Relaxed structures from a DFT study of a Si dangling bond (backed by two O and one Si) near the interface of SiO2 on Si(110)

They can include metastable forms and reference structures, such as a clean host or a free molecule. Learned potentials proposed many of the starting structures, and made any amorphous part.

A reaction's end (H7O73Si152, charge +1), relaxed in r2SCAN:
232
Lattice="10.8886 0 0 0 11.5491 0 -0.1241 0.8352 31.0585" pbc="T T T"
Si 1.54 4.092 0.547
Si 1.513 0.311 0.614
Si 7.938 2.157 0.632
Si 7.977 6.077 0.628
Si 2.879 6.044 0.684
Si 1.448 7.894 0.674
Si 2.736 9.864 0.702
Si 6.644 0.204 0.835
Si 2.919 2.192 0.772
Si 6.684 4.132 0.845
Si 8.087 9.922 0.812
Si 6.707 8.031 0.854
Si 9.516 2.196 2.433
Si 0.04 4.112 2.436
Si 9.532 6.036 2.443
Si 0.024 0.294 2.49
Si 0.006 7.954 2.551
Si 9.556 9.904 2.624
Si 4.083 6.04 2.699
Si 4.005 9.879 2.69
Si 5.359 0.244 2.762
Si 4.067 2.202 2.789
Si 5.41 4.118 2.778
Si 5.397 7.991 2.769
Si 8.193 2.192 4.446
Si 8.197 6.039 4.45
Si 1.304 0.278 4.503
Si 1.298 4.123 4.473
Si 1.308 7.96 4.53
Si 6.828 0.267 4.575
Si 2.646 2.202 4.615
Si 6.845 4.118 4.593
Si 2.663 6.041 4.556
Si 6.839 7.967 4.595
Si 2.645 9.893 4.575
Si 8.19 9.896 4.556
Si 10.861 0.272 6.449
Si 9.506 2.193 6.414
Si 10.855 4.123 6.421
Si 9.503 6.047 6.422
Si 5.43 0.273 6.474
Si 4.065 2.2 6.49
Si 5.439 4.12 6.484
Si 4.065 6.04 6.458
Si 5.431 7.967 6.486
Si 10.861 7.965 6.468
Si 4.062 9.895 6.466
Si 9.514 9.894 6.489
Si 8.138 2.196 8.346
Si 1.341 4.121 8.349
Si 1.349 0.271 8.372
Si 6.777 0.271 8.399
Si 2.704 2.199 8.403
Si 6.78 4.121 8.407
Si 2.708 6.043 8.382
Si 8.134 6.049 8.352
Si 1.35 7.967 8.385
Si 6.773 7.97 8.415
Si 2.709 9.894 8.398
Si 8.135 9.894 8.397
Si 4.055 2.196 10.327
Si 9.504 2.193 10.267
Si -0.029 4.124 10.27
Si 5.416 4.121 10.327
Si 4.059 6.047 10.312
Si 9.502 6.051 10.271
Si -0.017 7.97 10.31
Si 5.418 7.972 10.343
Si 4.056 9.894 10.335
Si 9.51 9.891 10.307
Si -0.023 11.818 10.294
Si 5.414 11.819 10.319
Si 2.675 2.195 12.232
Si 8.138 2.191 12.189
Si 1.326 4.128 12.2
Si 6.785 4.122 12.238
Si 2.692 6.049 12.227
Si 8.142 6.051 12.197
Si 8.155 9.893 12.231
Si 1.324 11.813 12.233
Si 6.786 11.808 12.227
Si 1.331 7.973 12.253
Si 6.783 7.98 12.268
Si 2.692 9.897 12.264
Si 4.064 2.179 14.126
Si 9.51 2.191 14.094
Si -0.034 4.119 14.121
Si 4.076 6.063 14.134
Si 9.492 6.054 14.118
Si 5.412 11.817 14.139
Si 5.404 4.109 14.152
Si -0.03 7.972 14.188
Si 5.409 7.989 14.199
Si 4.033 9.9 14.214
Si 9.491 9.888 14.17
Si -0.031 11.813 14.164
Si 8.188 2.196 16.019
Si 1.454 4.098 15.951
Si 8.056 6.045 15.981
Si 2.71 6.058 16.034
Si 2.769 2.16 16.072
Si 6.758 4.093 16.074
Si 1.306 7.966 16.145
Si 8.061 9.899 16.05
Si 1.321 11.845 16.103
Si 6.768 11.849 16.055
Si 6.69 7.98 16.184
Si 2.67 9.898 16.171
Si 0.157 4.172 17.84
Si 9.495 5.929 17.788
Si 9.618 2.311 17.907
Si 9.403 9.963 17.946
Si 4.104 2.175 18.029
Si 5.424 4.115 18.041
Si 3.989 5.991 17.995
Si 10.663 7.96 17.976
Si -0.053 11.81 18.033
Si 5.45 11.796 18.003
Si 5.27 7.934 18.145
Si 3.985 9.973 18.158
O 8.568 2.749 19.12
O 8.595 5.521 19.132
H 3.196 2.167 19.216
O 0.966 4.305 19.297
O 3.013 5.992 19.337
O 6.428 11.705 19.335
O 6.359 4.147 19.424
O 8.543 10.08 19.363
O 0.837 11.583 19.408
O 6.102 7.668 19.578
O 3.124 10.272 19.554
Si 7.951 4.136 19.672
Si 1.844 5.314 20.21
Si 0.272 7.922 20.244
Si 7.437 10.848 20.248
Si 1.758 10.645 20.352
O 0.898 6.507 20.81
O 1.062 9.234 20.758
H 9.835 7.944 20.942
Si 6.118 8.19 21.091
O 6.674 9.704 21.114
O 8.361 4.135 21.23
O 8.094 11.888 21.304
O 2.443 4.521 21.474
O 1.941 11.441 21.739
O 4.659 8.189 21.8
H 9.812 6.439 21.986
O 7.046 7.202 22.045
O 4.913 3.992 22.335
O 3.076 2.101 22.357
Si 3.318 3.69 22.52
Si 8.698 4.498 22.717
O 9.241 6.177 22.745
Si 7.692 0.847 22.78
O 6.644 2.071 22.755
Si 2.078 0.966 22.932
O 9.949 3.719 23.302
Si 8.05 7.355 23.295
O 0.699 1.684 23.41
Si 6.045 3.438 23.356
Si 4.47 8.323 23.404
O 7.326 4.45 23.543
O 8.432 8.912 23.464
O 9.017 1.275 23.578
O 6.962 11.197 23.557
O 3.265 9.302 23.779
Si 10.217 2.254 24.002
O 4.134 6.851 24.005
O 5.885 8.864 24.027
O 2.921 4.047 24.058
Si 7.221 9.765 24.209
O 2.684 11.778 24.242
O 0.809 10.053 24.582
O 5.342 3.286 24.807
O 7.912 6.77 24.783
Si 2.402 10.267 24.763
H 0.36 9.258 24.876
Si 3.888 3.791 25.348
Si 3.622 6.692 25.543
O 10.146 2.497 25.6
O 2.019 6.952 25.632
O 7.611 9.977 25.754
O 10.314 7.142 25.906
O 9.107 4.849 26.117
O 4.011 5.224 26.099
Si 8.852 6.441 26.09
H 6.683 0.741 26.32
O 3.273 2.661 26.299
O 2.861 10.015 26.298
O 4.385 7.85 26.357
Si 0.831 7.014 26.727
Si 9.483 3.407 26.772
Si 6.775 10.915 26.809
O 5.314 10.281 26.937
Si 4.079 9.276 27.071
O 8.136 2.78 27.411
O 8.124 7.025 27.394
O 1.38 1.288 27.57
Si 2.662 2.253 27.732
O 0.89 5.723 27.659
O 1.024 8.287 27.68
O 10.492 3.561 28.022
O 7.485 10.857 28.253
O 9.874 12.011 28.344
O 2.198 3.608 28.494
O 9.697 9.409 28.49
O 3.754 1.454 28.62
Si 0.818 4.44 28.622
O 3.867 8.893 28.625
O 7.382 4.943 28.67
O 5.926 2.83 28.843
Si 7.448 3.345 28.775
Si 7.412 6.54 28.771
O 5.906 7.135 28.84
Si 0.552 12.107 28.751
Si 0.37 9.164 28.859
O 1.124 10.597 28.912
Si 8.947 10.791 28.896
Si 4.768 7.985 29.633
Si 4.813 2.038 29.697
O 8.305 2.914 30.089
O 8.298 6.972 30.065
O 0.687 1.323 30.171
O 0.581 4.863 30.159
O 0.487 8.488 30.315
O 3.769 6.989 30.426
O 5.547 0.877 30.544
O 8.88 10.868 30.499
O 5.535 8.988 30.635
H 3.551 10.699 30.615
O 4.01 3.017 30.7
H 5.608 5.022 30.764

A reaction's end (H7O73Si152, charge +1), relaxed in r2SCAN:
232
Lattice="10.8886 0 0 0 11.5491 0 -0.1241 0.8352 31.0585" pbc="T T T"
Si 1.527 4.095 0.54
Si 1.506 0.314 0.609
Si 7.93 2.156 0.627
Si 7.963 6.079 0.645
Si 2.869 6.043 0.682
Si 1.442 7.896 0.669
Si 2.729 9.866 0.699
Si 6.634 0.206 0.834
Si 2.909 2.197 0.769
Si 6.676 4.13 0.848
Si 8.075 9.924 0.808
Si 6.693 8.033 0.86
Si 9.509 2.197 2.429
Si 0.033 4.113 2.435
Si 9.526 6.038 2.449
Si 0.018 0.295 2.489
Si 0 7.956 2.547
Si 9.549 9.906 2.619
Si 4.076 6.039 2.698
Si 3.997 9.881 2.688
Si 5.35 0.246 2.762
Si 4.057 2.203 2.789
Si 5.403 4.116 2.78
Si 5.386 7.992 2.775
Si 8.189 2.192 4.444
Si 1.299 0.279 4.501
Si 1.294 4.124 4.471
Si 8.193 6.039 4.454
Si 1.304 7.961 4.525
Si 6.824 0.268 4.572
Si 2.64 2.203 4.616
Si 6.842 4.118 4.592
Si 2.658 6.041 4.554
Si 6.835 7.968 4.596
Si 2.64 9.895 4.575
Si 8.186 9.897 4.553
Si 10.86 0.272 6.448
Si 9.505 2.193 6.41
Si 10.854 4.123 6.42
Si 9.502 6.047 6.423
Si 5.429 0.274 6.472
Si 4.063 2.2 6.488
Si 5.437 4.12 6.483
Si 4.065 6.04 6.453
Si 5.43 7.967 6.487
Si 10.859 7.966 6.463
Si 4.062 9.896 6.462
Si 9.512 9.895 6.486
Si 8.14 2.196 8.343
Si 1.343 4.121 8.347
Si 1.351 0.27 8.369
Si 6.779 0.272 8.394
Si 2.706 2.198 8.402
Si 6.783 4.12 8.403
Si 2.71 6.043 8.377
Si 8.136 6.048 8.353
Si 1.352 7.967 8.376
Si 6.776 7.971 8.416
Si 2.712 9.894 8.395
Si 8.136 9.895 8.396
Si 4.06 2.196 10.324
Si 9.511 2.193 10.262
Si -0.023 4.124 10.27
Si 5.422 4.12 10.322
Si 4.066 6.046 10.304
Si 9.507 6.05 10.271
Si -0.013 7.97 10.299
Si 5.424 7.972 10.345
Si 4.063 9.894 10.33
Si 9.515 9.892 10.306
Si -0.017 11.818 10.293
Si 5.42 11.82 10.314
Si 2.685 2.195 12.233
Si 8.148 2.191 12.185
Si 1.335 4.128 12.199
Si 6.793 4.121 12.232
Si 2.703 6.048 12.218
Si 8.15 6.05 12.199
Si 1.344 7.973 12.233
Si 8.162 9.893 12.233
Si 1.335 11.813 12.23
Si 6.795 11.809 12.219
Si 6.792 7.981 12.271
Si 2.703 9.897 12.26
Si 4.076 2.179 14.128
Si 9.521 2.188 14.089
Si -0.022 4.115 14.123
Si 5.419 4.109 14.147
Si 4.093 6.064 14.119
Si 9.504 6.052 14.119
Si 5.427 11.817 14.132
Si -0.024 7.973 14.157
Si 5.425 7.991 14.208
Si 4.047 9.902 14.209
Si 9.501 9.891 14.174
Si -0.018 11.815 14.16
Si 8.202 2.194 16.014
Si 1.468 4.092 15.953
Si 2.73 6.046 16.017
Si 8.074 6.05 15.988
Si 6.779 11.848 16.048
Si 2.79 2.157 16.081
Si 6.782 4.091 16.062
Si 1.345 7.967 16.084
Si 8.077 9.899 16.065
Si 1.327 11.851 16.104
Si 6.701 7.983 16.204
Si 2.687 9.911 16.169
Si 0.18 4.159 17.849
Si 9.505 5.898 17.807
Si 9.608 2.326 17.917
Si 10.647 7.965 17.866
Si 4.136 2.174 18.034
Si 5.464 4.11 18.027
Si 4.029 5.975 17.959
Si 9.413 9.992 17.976
Si -0.046 11.843 18.038
Si 5.476 11.788 18.002
Si 5.277 7.931 18.17
Si 3.996 9.975 18.161
O 8.574 2.772 19.126
H 3.231 2.177 19.225
O 8.624 5.53 19.158
O 0.979 4.288 19.312
O 3.056 5.938 19.303
O 6.491 11.668 19.296
O 6.378 4.172 19.409
O 8.591 10.033 19.417
O 0.852 11.645 19.412
O 3.111 10.28 19.549
O 6.069 7.655 19.61
Si 7.962 4.15 19.725
Si 0.623 7.92 19.985
Si 1.904 5.268 20.2
Si 7.452 10.822 20.273
Si 1.77 10.712 20.353
O 1.015 6.565 20.73
H 9.604 8.235 20.744
O 1.028 9.272 20.706
H 9.721 7.544 21.046
Si 6.072 8.178 21.137
O 6.656 9.689 21.106
O 8.322 4.118 21.272
O 8.101 11.875 21.308
O 2.476 4.52 21.484
O 4.586 8.238 21.79
O 1.927 11.444 21.761
O 6.936 7.191 22.11
O 3.079 2.093 22.352
O 4.937 3.979 22.35
Si 3.349 3.677 22.537
Si 8.731 4.611 22.736
Si 7.701 0.843 22.793
O 6.608 2.025 22.761
O 9.165 6.189 22.771
Si 2.07 0.984 22.961
O 9.975 3.752 23.271
Si 8.055 7.265 23.303
O 0.699 1.705 23.418
Si 6.078 3.418 23.376
Si 4.415 8.349 23.406
O 8.383 8.858 23.441
O 9.027 1.306 23.559
O 7.358 4.393 23.585
O 7.013 11.176 23.569
O 3.171 9.289 23.773
Si 10.209 2.309 23.982
O 4.103 6.867 23.998
O 5.797 8.938 24.026
O 2.929 4.035 24.063
Si 7.208 9.723 24.202
O 2.673 11.781 24.259
O 0.761 10.1 24.622
O 5.341 3.266 24.817
H 0.303 9.284 24.837
Si 2.36 10.273 24.78
O 7.816 6.829 24.854
Si 3.898 3.789 25.355
Si 3.604 6.695 25.539
O 10.132 2.532 25.586
O 1.999 6.944 25.634
O 7.584 9.922 25.757
O 10.286 7.161 25.909
O 9.081 4.878 26.13
O 4.01 5.23 26.093
Si 8.813 6.471 26.093
H 6.693 0.712 26.293
O 3.267 2.671 26.312
O 2.844 10.018 26.305
O 4.363 7.851 26.36
Si 0.804 7.021 26.719
Si 9.464 3.433 26.759
Si 6.767 10.889 26.794
O 5.294 10.286 26.955
Si 4.064 9.276 27.073
O 8.122 2.793 27.406
O 8.139 7.04 27.438
O 1.367 1.296 27.573
Si 2.646 2.264 27.738
O 0.867 5.737 27.666
O 1.017 8.293 27.677
O 10.472 3.57 28.018
O 7.475 10.85 28.244
O 9.86 12.013 28.347
O 2.176 3.617 28.502
O 9.689 9.41 28.496
O 3.733 1.464 28.633
Si 0.794 4.449 28.618
O 3.854 8.891 28.631
O 7.371 4.947 28.702
Si 0.537 12.111 28.749
O 5.918 2.831 28.846
Si 7.44 3.348 28.772
Si 7.411 6.545 28.79
O 5.903 7.138 28.858
Si 0.363 9.168 28.854
O 1.114 10.603 28.917
Si 8.933 10.79 28.89
Si 4.757 7.987 29.636
Si 4.802 2.044 29.698
O 8.294 2.906 30.089
O 8.292 6.976 30.092
O 0.672 1.324 30.175
O 0.561 4.866 30.162
O 0.484 8.491 30.313
O 3.76 6.986 30.43
O 5.532 0.881 30.55
O 8.861 10.87 30.496
O 5.514 8.988 30.649
H 3.547 10.701 30.616
O 4.008 3.027 30.708
H 5.594 5.028 30.774

A reaction's end (H7O73Si152, charge +1), relaxed in r2SCAN:
232
Lattice="10.8886 0 0 0 11.5491 0 -0.1241 0.8352 31.0585" pbc="T T T"
Si 1.528 4.098 0.537
Si 1.504 0.317 0.61
Si 7.928 2.158 0.623
Si 7.962 6.079 0.642
Si 2.869 6.048 0.68
Si 1.44 7.899 0.673
Si 2.727 9.869 0.7
Si 6.633 0.207 0.83
Si 2.909 2.199 0.766
Si 6.673 4.131 0.846
Si 8.074 9.924 0.809
Si 6.693 8.034 0.862
Si 9.507 2.198 2.427
Si 0.033 4.113 2.433
Si 9.524 6.037 2.448
Si 0.016 0.296 2.49
Si -0.003 7.956 2.549
Si 9.548 9.907 2.621
Si 4.075 6.039 2.696
Si 3.996 9.882 2.689
Si 5.349 0.246 2.759
Si 4.055 2.203 2.787
Si 5.402 4.116 2.78
Si 5.385 7.992 2.776
Si 8.188 2.191 4.443
Si 1.297 0.278 4.502
Si 1.292 4.122 4.471
Si 8.191 6.037 4.453
Si 1.302 7.96 4.527
Si 6.821 0.266 4.569
Si 2.639 2.201 4.615
Si 6.839 4.116 4.593
Si 2.656 6.039 4.553
Si 6.833 7.966 4.597
Si 2.638 9.893 4.575
Si 8.184 9.896 4.555
Si 10.857 0.269 6.45
Si 9.502 2.19 6.411
Si 10.851 4.12 6.42
Si 9.499 6.044 6.423
Si 5.426 0.27 6.468
Si 4.06 2.197 6.489
Si 5.434 4.116 6.484
Si 4.062 6.037 6.454
Si 5.427 7.964 6.487
Si 10.857 7.962 6.465
Si 4.059 9.892 6.463
Si 9.51 9.891 6.489
Si 8.137 2.191 8.343
Si 1.34 4.117 8.348
Si 1.347 0.265 8.371
Si 6.776 0.266 8.39
Si 2.702 2.193 8.403
Si 6.779 4.115 8.405
Si 2.708 6.038 8.379
Si 8.132 6.043 8.353
Si 1.349 7.962 8.379
Si 6.772 7.965 8.416
Si 2.708 9.888 8.396
Si 8.133 9.889 8.399
Si 4.056 2.19 10.327
Si 9.508 2.188 10.263
Si -0.026 4.119 10.271
Si 5.418 4.114 10.325
Si 4.061 6.04 10.308
Si 9.503 6.044 10.271
Si -0.016 7.962 10.304
Si 5.421 7.966 10.346
Si 4.059 9.887 10.332
Si 9.513 9.884 10.31
Si -0.021 11.811 10.295
Si 5.415 11.813 10.307
Si 2.678 2.188 12.235
Si 8.145 2.185 12.186
Si 1.331 4.122 12.202
Si 6.789 4.114 12.236
Si 2.698 6.042 12.223
Si 8.148 6.041 12.201
Si 1.336 7.965 12.242
Si 8.157 9.885 12.237
Si 1.329 11.805 12.233
Si 6.793 11.802 12.208
Si 6.788 7.971 12.273
Si 2.696 9.888 12.26
Si 4.067 2.172 14.13
Si 9.52 2.186 14.091
Si -0.018 4.11 14.129
Si 9.502 6.044 14.121
Si 4.086 6.052 14.127
Si 5.415 11.81 14.108
Si 5.415 4.099 14.152
Si -0.021 7.961 14.177
Si 5.415 7.981 14.204
Si 4.039 9.893 14.209
Si 9.503 9.879 14.18
Si -0.024 11.809 14.167
Si 8.204 2.197 16.018
Si 1.465 4.084 15.968
Si 2.729 6.039 16.028
Si 8.073 6.036 15.989
Si 6.779 11.855 16.008
Si 2.79 2.147 16.092
Si 6.771 4.087 16.073
Si 1.333 7.952 16.115
Si 8.04 9.886 16.055
Si 1.327 11.841 16.108
Si 6.687 7.958 16.2
Si 2.68 9.895 16.17
Si 9.499 5.914 17.807
Si 9.607 2.33 17.929
Si 0.177 4.17 17.866
Si 9.505 9.935 17.852
Si 5.479 11.767 17.944
Si 4.147 2.159 18.046
Si 5.452 4.109 18.043
Si 4.006 5.971 17.988
Si 10.728 7.92 17.965
Si -0.042 11.844 18.052
Si 5.268 7.92 18.167
Si 3.993 9.967 18.159
O 8.565 2.765 19.134
O 8.601 5.525 19.144
H 3.249 2.133 19.24
O 6.602 11.596 19.172
O 0.981 4.306 19.318
O 3.042 5.958 19.325
O 6.368 4.16 19.424
O 0.835 11.597 19.421
O 8.655 9.965 19.512
O 3.141 10.314 19.547
O 6.087 7.668 19.603
Si 7.956 4.15 19.728
H 9.027 9.255 20.089
Si 1.873 5.313 20.228
Si 0.33 7.924 20.241
Si 7.398 10.85 20.317
Si 1.782 10.674 20.366
O 1.079 9.263 20.748
O 0.97 6.544 20.793
H 9.833 8.033 20.829
Si 6.067 8.151 21.139
O 6.653 9.681 21.108
O 8.318 4.119 21.275
O 8.064 11.904 21.311
O 2.486 4.524 21.478
O 1.959 11.469 21.744
O 4.59 8.224 21.794
O 6.958 7.192 22.1
O 3.105 2.109 22.369
O 4.949 4.001 22.364
Si 3.355 3.698 22.539
Si 8.744 4.614 22.735
Si 7.698 0.861 22.826
O 6.607 2.036 22.795
O 9.186 6.184 22.781
Si 2.092 0.991 22.953
O 9.984 3.743 23.26
Si 8.089 7.271 23.288
O 0.716 1.705 23.419
Si 6.082 3.443 23.395
Si 4.418 8.344 23.411
O 8.394 8.872 23.419
O 9.047 1.296 23.554
O 7.375 4.399 23.595
O 7.018 11.172 23.568
O 3.18 9.288 23.776
Si 10.228 2.31 23.979
O 4.112 6.864 24.007
O 5.806 8.938 24.017
O 2.934 4.056 24.068
Si 7.217 9.715 24.201
O 2.688 11.783 24.254
O 0.768 10.105 24.616
O 5.347 3.291 24.835
O 7.83 6.856 24.845
H 0.32 9.278 24.803
Si 2.368 10.279 24.775
Si 3.895 3.803 25.363
Si 3.604 6.701 25.546
O 10.134 2.538 25.582
O 2.002 6.959 25.633
O 7.595 9.918 25.754
O 10.29 7.173 25.915
O 9.084 4.888 26.122
O 4.002 5.239 26.111
Si 8.816 6.483 26.088
H 6.718 0.712 26.287
O 3.263 2.677 26.311
O 2.845 10.026 26.303
O 4.366 7.861 26.361
Si 0.808 7.029 26.721
Si 9.465 3.443 26.752
Si 6.777 10.889 26.789
O 5.298 10.297 26.935
Si 4.068 9.288 27.07
O 8.123 2.803 27.399
O 8.135 7.044 27.433
O 1.364 1.299 27.574
Si 2.644 2.267 27.737
O 0.875 5.741 27.661
O 1.026 8.296 27.685
O 10.471 3.579 28.013
O 7.476 10.842 28.243
O 9.857 12.014 28.348
O 2.175 3.618 28.504
O 9.692 9.41 28.495
O 3.732 1.465 28.629
Si 0.796 4.455 28.615
O 3.863 8.91 28.629
O 7.364 4.952 28.697
O 5.919 2.83 28.841
Si 7.439 3.353 28.767
Si 7.409 6.55 28.785
Si 0.535 12.115 28.751
O 5.902 7.146 28.856
Si 0.366 9.171 28.857
O 1.114 10.608 28.921
Si 8.934 10.788 28.89
Si 4.758 7.997 29.634
Si 4.803 2.044 29.694
O 8.293 2.911 30.084
O 8.29 6.977 30.089
O 0.667 1.328 30.176
O 0.561 4.872 30.158
O 0.481 8.495 30.317
O 3.756 6.998 30.425
O 5.533 0.881 30.545
O 8.86 10.867 30.497
H 3.545 10.703 30.617
O 4.01 3.026 30.706
O 5.516 8.994 30.651
H 5.588 5.031 30.775

A reaction's end (H7O73Si152, charge +1), relaxed in r2SCAN:
232
Lattice="10.8886 0 0 0 11.5491 0 -0.1241 0.8352 31.0585" pbc="T T T"
Si 1.526 4.095 0.54
Si 1.504 0.314 0.609
Si 7.928 2.157 0.626
Si 7.961 6.079 0.644
Si 2.868 6.044 0.682
Si 1.44 7.896 0.668
Si 2.727 9.867 0.699
Si 6.632 0.206 0.833
Si 2.908 2.198 0.769
Si 6.674 4.13 0.848
Si 8.073 9.924 0.807
Si 6.691 8.034 0.86
Si 9.507 2.197 2.429
Si 0.031 4.113 2.435
Si 9.524 6.038 2.449
Si 0.016 0.295 2.489
Si -0.002 7.956 2.546
Si 9.547 9.906 2.619
Si 4.075 6.04 2.697
Si 3.995 9.882 2.688
Si 5.348 0.246 2.762
Si 4.055 2.204 2.789
Si 5.401 4.116 2.78
Si 5.385 7.993 2.775
Si 8.188 2.193 4.443
Si 1.297 0.279 4.501
Si 1.292 4.124 4.471
Si 8.191 6.04 4.454
Si 1.302 7.962 4.524
Si 6.822 0.268 4.571
Si 2.638 2.203 4.616
Si 6.84 4.118 4.592
Si 2.656 6.042 4.553
Si 6.833 7.968 4.596
Si 2.639 9.895 4.574
Si 8.184 9.897 4.553
Si 10.858 0.272 6.448
Si 9.503 2.193 6.41
Si 10.852 4.123 6.42
Si 9.5 6.048 6.423
Si 5.428 0.274 6.471
Si 4.062 2.2 6.488
Si 5.436 4.12 6.482
Si 4.063 6.04 6.453
Si 5.428 7.968 6.486
Si 10.857 7.966 6.463
Si 4.06 9.896 6.462
Si 9.511 9.895 6.486
Si 8.139 2.196 8.343
Si 1.341 4.122 8.347
Si 1.349 0.271 8.369
Si 6.778 0.272 8.394
Si 2.704 2.199 8.402
Si 6.781 4.12 8.403
Si 2.709 6.043 8.377
Si 8.134 6.049 8.353
Si 1.351 7.968 8.376
Si 6.774 7.971 8.415
Si 2.71 9.894 8.395
Si 8.135 9.895 8.396
Si 4.059 2.196 10.324
Si 9.509 2.194 10.262
Si -0.024 4.124 10.27
Si 5.42 4.121 10.322
Si 4.064 6.046 10.304
Si 9.506 6.05 10.271
Si -0.015 7.97 10.3
Si 5.423 7.972 10.345
Si 4.062 9.894 10.33
Si 9.514 9.892 10.306
Si -0.018 11.818 10.293
Si 5.418 11.82 10.314
Si 2.684 2.195 12.233
Si 8.147 2.191 12.185
Si 1.334 4.128 12.2
Si 6.792 4.121 12.232
Si 2.702 6.048 12.218
Si 8.149 6.05 12.199
Si 1.343 7.973 12.234
Si 8.161 9.893 12.233
Si 1.333 11.813 12.23
Si 6.794 11.809 12.219
Si 6.79 7.981 12.271
Si 2.702 9.897 12.26
Si 4.075 2.178 14.128
Si 9.52 2.188 14.09
Si -0.023 4.115 14.123
Si 5.418 4.109 14.147
Si 4.092 6.064 14.119
Si 9.503 6.051 14.12
Si 5.426 11.817 14.132
Si -0.026 7.973 14.158
Si 5.424 7.991 14.208
Si 4.046 9.902 14.209
Si 9.5 9.892 14.174
Si -0.019 11.815 14.161
Si 8.201 2.194 16.015
Si 1.467 4.092 15.953
Si 2.729 6.046 16.017
Si 8.074 6.05 15.989
Si 6.778 11.849 16.049
Si 2.789 2.157 16.081
Si 6.781 4.091 16.062
Si 1.345 7.967 16.085
Si 8.076 9.899 16.066
Si 1.326 11.851 16.104
Si 6.701 7.983 16.204
Si 2.686 9.912 16.169
Si 0.179 4.159 17.85
Si 9.505 5.899 17.808
Si 9.607 2.327 17.918
Si 10.647 7.965 17.867
Si 4.136 2.174 18.034
Si 5.463 4.11 18.026
Si 4.029 5.975 17.959
Si 9.413 9.992 17.976
Si -0.047 11.843 18.038
Si 5.476 11.788 18.002
Si 5.277 7.931 18.17
Si 3.995 9.976 18.162
O 8.576 2.773 19.129
H 3.233 2.177 19.226
O 8.624 5.531 19.159
O 0.98 4.287 19.312
O 3.056 5.938 19.303
O 6.491 11.669 19.297
O 6.378 4.172 19.408
O 8.591 10.033 19.418
O 0.851 11.645 19.413
O 3.11 10.28 19.55
O 6.068 7.655 19.61
Si 7.962 4.151 19.726
Si 0.624 7.92 19.986
Si 1.904 5.268 20.2
Si 7.452 10.823 20.273
Si 1.77 10.712 20.354
O 1.015 6.564 20.731
O 1.028 9.272 20.708
H 9.607 8.238 20.756
H 9.719 7.542 21.047
Si 6.072 8.178 21.137
O 6.655 9.69 21.106
O 8.316 4.121 21.274
O 8.101 11.875 21.308
O 2.478 4.52 21.483
O 4.586 8.238 21.791
O 1.927 11.444 21.762
O 6.936 7.192 22.109
O 3.079 2.094 22.352
O 4.939 3.979 22.351
Si 3.35 3.678 22.538
Si 8.73 4.612 22.737
Si 7.702 0.843 22.794
O 6.611 2.027 22.762
O 9.165 6.191 22.774
Si 2.071 0.985 22.961
O 9.974 3.751 23.269
Si 8.054 7.267 23.304
O 0.7 1.706 23.419
Si 6.079 3.419 23.377
Si 4.415 8.349 23.407
O 8.383 8.86 23.441
O 9.028 1.303 23.561
O 7.358 4.394 23.588
O 7.011 11.177 23.569
O 3.171 9.289 23.773
Si 10.209 2.309 23.982
O 4.103 6.867 23.998
O 5.797 8.939 24.027
O 2.929 4.035 24.063
Si 7.207 9.724 24.202
O 2.674 11.782 24.258
O 0.761 10.103 24.623
O 5.341 3.266 24.818
H 0.303 9.288 24.84
Si 2.361 10.274 24.78
O 7.814 6.831 24.855
Si 3.898 3.789 25.356
Si 3.603 6.695 25.539
O 10.131 2.534 25.586
O 1.998 6.944 25.633
O 7.585 9.925 25.756
O 10.285 7.163 25.909
O 9.081 4.88 26.13
O 4.009 5.23 26.093
Si 8.812 6.473 26.093
H 6.69 0.713 26.293
O 3.266 2.671 26.312
O 2.844 10.019 26.305
O 4.361 7.851 26.361
Si 0.802 7.022 26.719
Si 9.463 3.434 26.758
Si 6.766 10.891 26.794
O 5.295 10.284 26.955
Si 4.064 9.276 27.074
O 8.12 2.795 27.405
O 8.139 7.042 27.438
O 1.365 1.296 27.572
Si 2.644 2.265 27.738
O 0.864 5.739 27.667
O 1.016 8.294 27.675
O 10.47 3.571 28.018
O 7.474 10.851 28.243
O 9.859 12.014 28.347
O 2.175 3.618 28.501
O 9.688 9.411 28.495
O 3.731 1.464 28.633
Si 0.792 4.45 28.618
O 3.852 8.892 28.631
O 7.369 4.948 28.7
Si 0.536 12.112 28.749
O 5.916 2.832 28.845
Si 7.438 3.349 28.771
Si 7.41 6.546 28.789
O 5.902 7.14 28.858
Si 0.362 9.168 28.853
O 1.113 10.604 28.916
Si 8.932 10.79 28.889
Si 4.756 7.988 29.636
Si 4.801 2.045 29.697
O 8.292 2.907 30.088
O 8.29 6.976 30.092
O 0.671 1.325 30.174
O 0.559 4.866 30.161
O 0.483 8.491 30.311
O 3.759 6.986 30.43
O 5.53 0.882 30.549
O 8.86 10.87 30.496
O 5.513 8.989 30.649
H 3.545 10.702 30.616
O 4.006 3.027 30.707
H 5.59 5.028 30.774
